Relaxed crystal structures

ZrFeSi (P-62m), relaxed in r2SCAN:
{"group": "P-62m", "cell": {"a": 6.646, "c": 3.608}, "sites": [["Zr", "3f", 0.4104, 0, 0], ["Fe", "3g", 0.7544, 0, 0.5], ["Si", "1a", 0, 0, 0], ["Si", "2d", "1/3", "2/3", 0.5]]}

ZrVP (P-62m), relaxed in r2SCAN:
{"group": "P-62m", "cell": {"a": 6.76, "c": 3.532}, "sites": [["Zr", "3f", 0.4058, 0, 0], ["V", "3g", 0.7522, 0, 0.5], ["P", "1a", 0, 0, 0], ["P", "2d", "1/3", "2/3", 0.5]]}

ZrFeP (P-62m), relaxed in r2SCAN:
{"group": "P-62m", "cell": {"a": 6.508, "c": 3.556}, "sites": [["Zr", "3f", 0.4063, 0, 0], ["Fe", "3g", 0.7514, 0, 0.5], ["P", "1a", 0, 0, 0], ["P", "2d", "1/3", "2/3", 0.5]]}

ZrCoGe (P-62m), relaxed in r2SCAN:
{"group": "P-62m", "cell": {"a": 6.579, "c": 3.758}, "sites": [["Zr", "3f", 0.4135, 0, 0], ["Co", "3g", 0.7551, 0, 0.5], ["Ge", "1a", 0, 0, 0], ["Ge", "2d", "1/3", "2/3", 0.5]]}

Zr3Fe2CoSn3 (P-62m), relaxed in r2SCAN:
{"group": "P-62m", "cell": {"a": 7.26, "c": 3.535}, "sites": [["Zr", "3f", 0.3922, 0, 0], ["Sn", "3g", 0.7346, 0, 0.5], ["Co", "1a", 0, 0, 0], ["Fe", "2d", "1/3", "2/3", 0.5]]}

Zr3Co3Ge2P (P-62m), relaxed in r2SCAN:
{"group": "P-62m", "cell": {"a": 6.505, "c": 3.725}, "sites": [["Zr", "3f", 0.4044, 0, 0], ["Co", "3g", 0.7643, 0, 0.5], ["P", "1a", 0, 0, 0], ["Ge", "2d", "1/3", "2/3", 0.5]]}

Zr3Co3Ge2As (P-62m), relaxed in r2SCAN:
{"group": "P-62m", "cell": {"a": 6.55, "c": 3.775}, "sites": [["Zr", "3f", 0.413, 0, 0], ["Co", "3g", 0.7564, 0, 0.5], ["As", "1a", 0, 0, 0], ["Ge", "2d", "1/3", "2/3", 0.5]]}

Zr3Co3GeSi2 (P-62m), relaxed in r2SCAN:
{"group": "P-62m", "cell": {"a": 6.482, "c": 3.757}, "sites": [["Zr", "3f", 0.419, 0, 0], ["Co", "3g", 0.7504, 0, 0.5], ["Ge", "1a", 0, 0, 0], ["Si", "2d", "1/3", "2/3", 0.5]]}
